Trigonal CdInSbSe from first principles

CdInSbSe was derived from CdGaSbSe (R3m; itself a constructed crystal) by replacing Ga by In.

We optimised the atoms and lattice with plane-wave HSE06 in VASP, keeping the symmetry. We then ran revTPSS (VASP) on the result. For comparison we relaxed it with r2SCAN (VASP) and the machine-learned potential SevenNet-l3i5.

Computing times, on virtual CPUs of a shared Intel Xeon server
Method | k-points | One run
HSE06 (VASP) | 5×5×5 | 6.8 min on 16 CPUs
r2SCAN (VASP) | 8×8×8 | 3.1 min on 1 CPU
revTPSS (VASP) | 8×8×8 | 3.9 min on 1 CPU
HLE17 (VASP) | 8×8×8 | 6.7 min on 1 CPU
revM11 (VASP) | 4×4×4 | 11 min on 4 CPUs
SevenNet-l3i5 | n/a | under 1 s on 1 CPU
One run is the wall time to compute the 4-atom cell from scratch, at fixed geometry with those k-points, plus any analysis of its bands, orbitals and charges, which differs between methods. Semilocal runs correct the energies, forces and stresses of HSE06 (VASP) for a coarse k-mesh, and a single run's time leaves them out.

Spin-orbit coupling is left out of the properties listed below, though the crystal holds Sb.

data_CdInSbSe
_symmetry_space_group_name_H-M 'R3m'
_symmetry_Int_Tables_number 160
_cell_length_a 4.517
_cell_length_b 4.517
_cell_length_c 21.888
_cell_angle_alpha 90
_cell_angle_beta 90
_cell_angle_gamma 120
loop_
_atom_site_label
_atom_site_fract_x
_atom_site_fract_y
_atom_site_fract_z
In1 0 0 0.496
Se1 0 0 0.3747
Cd1 0 0 0.0014
Sb1 0 0 0.8733

Cd has 1 Sb at 2.81 and 3 Se at 2.75 Å; In has 3 Sb at 2.78 and 1 Se at 2.66 Å.

Band gap (eV): HSE06 gives 0.41, r2SCAN gives 0.11, revTPSS gives 0.00
Formation energy (eV/atom): HSE06 gives −0.459, r2SCAN gives −0.466, SevenNet-l3i5 gives −0.377
Volume per atom (Å³): HSE06 gives 32.23, r2SCAN gives 32.22, SevenNet-l3i5 gives 33.64
Bulk modulus (GPa): SevenNet-l3i5 gives 41
Highest TO phonon at Γ (cm⁻¹): SevenNet-l3i5 gives 188

In HSE06 the valence edge is mainly Sb p; the conduction edge is mainly Cd s, Sb s and Se s. revM11 typically makes a semiconductor's gap 4.3 eV too wide. The hybrid revM11 in the program VASP disagrees on the band gap, giving 4.36 eV.

At 0 K, PBEsol in the program Quantum ESPRESSO finds no imaginary vibration at the zone centre.